Relaxed crystal structures

Na3Ga(PO4)2 (P-1), relaxed in r2SCAN:
{"group": "P-1", "cell": {"a": 8.789, "b": 8.865, "c": 9.233, "alpha": 89.29, "beta": 70.78, "gamma": 87.87}, "sites": [["Na", "2i", 0.0575, 0.076, 0.3216], ["Na", "2i", 0.0729, 0.6621, 0.3871], ["Na", "2i", 0.1018, 0.2038, 0.9118], ["Na", "2i", 0.3079, 0.4103, 0.5709], ["Na", "2i", 0.3398, 0.748, 0.6147], ["Na", "2i", 0.3516, 0.262, 0.1854], ["Ga", "2i", 0.2517, 0.5796, 0.0125], ["Ga", "2i", 0.4761, 0.0786, 0.7472], ["P", "2i", 0.0315, 0.6005, 0.7896], ["P", "2i", 0.2798, 0.0975, 0.514], ["P", "2i", 0.2862, 0.9102, 0.0494], ["P", "2i", 0.4667, 0.5755, 0.2353], ["O", "2i", 0.0353, 0.5579, 0.1441], ["O", "2i", 0.0996, 0.2774, 0.1543], ["O", "2i", 0.1018, 0.5844, 0.6154], ["O", "2i", 0.1122, 0.8836, 0.1424], ["O", "2i", 0.1792, 0.2196, 0.4656], ["O", "2i", 0.1748, 0.6355, 0.8462], ["O", "2i", 0.2032, 0.9451, 0.5375], ["O", "2i", 0.2972, 0.0202, 0.914], ["O", "2i", 0.3107, 0.1573, 0.6597], ["O", "2i", 0.3177, 0.5303, 0.1941], ["O", "2i", 0.3739, 0.7582, 0.9813], ["O", "2i", 0.3702, 0.9859, 0.1512], ["O", "2i", 0.3806, 0.4122, 0.9091], ["O", "2i", 0.4268, 0.7338, 0.3112], ["O", "2i", 0.452, 0.0863, 0.3861], ["O", "2i", 0.4963, 0.4606, 0.3465]]}

Na3Ga2(PO4)2F3 (Cmcm), relaxed in r2SCAN:
{"group": "Cmcm", "cell": {"a": 10.634, "b": 8.92, "c": 8.896}, "sites": [["Na", "4c", 0, 0.0146, 0.25], ["Na", "8f", 0, 0.294, 0.0372], ["Ga", "8g", 0.1866, 0.7455, 0.25], ["P", "8e", 0.2452, 0, 0], ["O", "16h", 0.1579, 0.0971, 0.5977], ["O", "16h", 0.1668, 0.4022, 0.5946], ["F", "4c", 0, 0.7464, 0.25], ["F", "8g", 0.1339, 0.241, 0.25]]}

Na6Ga3Al3Te4O24 (I-43d), relaxed in r2SCAN:
{"group": "I-43d", "cell": {"a": 12.285}, "sites": [["Na", "24d", 0.1269, 0, 0.25], ["Te", "16c", 1.0018, 1.0018, 1.0018], ["Al", "12a", 0.375, 0, 0.25], ["Ga", "12b", 0.875, 0, 0.25], ["O", "48e", 0.9717, 0.0498, 0.1474], ["O", "48e", 0.035, 0.9596, 0.8552]]}

Na2Ga(SO4)F3 (Pbcn), relaxed in r2SCAN:
{"group": "Pbcn", "cell": {"a": 10.407, "b": 7.608, "c": 6.938}, "sites": [["Ga", "4a", 0, 0, 0], ["F", "4c", 0, 0.1139, 0.25], ["S", "4c", 0, 0.6641, 0.25], ["O", "8d", 0.0675, 0.7822, 0.1071], ["O", "8d", 0.0988, 0.5595, 0.3437], ["F", "8d", 0.1694, 0.076, 0.9773], ["Na", "8d", 0.2071, 0.3533, 0.1426]]}

Na2GaTeO4F3 (Imma), relaxed in r2SCAN:
{"group": "Imma", "cell": {"a": 7.047, "b": 10.04, "c": 7.444}, "sites": [["Na", "4d", 0.25, 0.25, 0.75], ["Na", "4a", 0, 0, 0], ["Ga", "4c", 0.25, 0.25, 0.25], ["Te", "4b", 0, 0, 0.5], ["F", "4e", 0, 0.25, 0.1392], ["F", "8h", 0, 0.4027, 0.7355], ["O", "16j", 0.1949, 0.3851, 0.4288]]}

NaGa(PO4)F (C2/c), relaxed in r2SCAN:
{"group": "C2/c", "cell": {"a": 6.503, "b": 8.343, "c": 7.11, "beta": 115.82}, "sites": [["Na", "4e", 0, 0.1622, 0.25], ["Ga", "4b", 0, 0.5, 0], ["P", "4e", 0, 0.8146, 0.25], ["F", "4e", 0, 0.4185, 0.25], ["O", "8f", 0.185, 0.0738, 0.9052], ["O", "8f", 0.3973, 0.2093, 0.3675]]}

Na3Ga2(PO4)3 (Ia-3d), relaxed in r2SCAN:
{"group": "Ia-3d", "cell": {"a": 11.741}, "sites": [["Na", "24c", 0.125, 0, 0.25], ["Ga", "16a", 0, 0, 0], ["P", "24d", 0.375, 0, 0.25], ["O", "96h", 0.956, 0.0454, 0.1563]]}

Na3Ga3W2O12 (Ia-3d), relaxed in r2SCAN:
{"group": "Ia-3d", "cell": {"a": 12.41}, "sites": [["Na", "24c", 0.125, 0, 0.25], ["W", "16a", 0, 0, 0], ["Ga", "24d", 0.375, 0, 0.25], ["O", "96h", 0.9672, 0.0454, 0.1438]]}

Na3Ga3Te2O12 (Ia-3d), relaxed in PBEsol:
{"group": "Ia-3d", "cell": {"a": 12.404}, "sites": [["Na", "24c", 0.125, 0, 0.25], ["Te", "16a", 0, 0, 0], ["Ga", "24d", 0.375, 0, 0.25], ["O", "96h", 0.9699, 0.0474, 0.1455]]}

Na3Ga3Te2O12 (P2), relaxed in r2SCAN:
{"group": "P2", "cell": {"a": 5.143, "b": 8.909, "c": 5.872, "beta": 108.52}, "sites": [["Te", "1a", 0, 0, 0], ["Te", "1c", 0.5, 0.49, 0], ["Ga", "1a", 0, 0.6549, 0], ["Ga", "1c", 0.5, 0.8277, 0], ["Ga", "1c", 0.5, 0.1669, 0], ["Na", "1b", 0, 0.1457, 0.5], ["Na", "1b", 0, 0.5256, 0.5], ["Na", "1d", 0.5, 0.3232, 0.5], ["O", "2e", 0.7451, -0.0013, 0.1864], ["O", "2e", 0.246, 0.1418, 0.1969], ["O", "2e", 0.228, 0.8322, 0.1693], ["O", "2e", 0.2613, 0.5088, 0.1917], ["O", "2e", 0.7311, 0.6552, 0.1833], ["O", "2e", 0.6998, 0.333, 0.2082]]}

Na3Ga3Te2O12 (R-3c), relaxed in r2SCAN:
{"group": "R-3c", "cell": {"a": 9.066, "c": 22.861}, "sites": [["Na", "18e", 0.6085, 0, 0.25], ["Te", "12c", 0, 0, 0.1432], ["Ga", "18e", 0.2721, 0, 0.25], ["O", "36f", 0.1274, 0.9227, 0.1874], ["O", "36f", 0.1881, 0.1381, 0.0922]]}
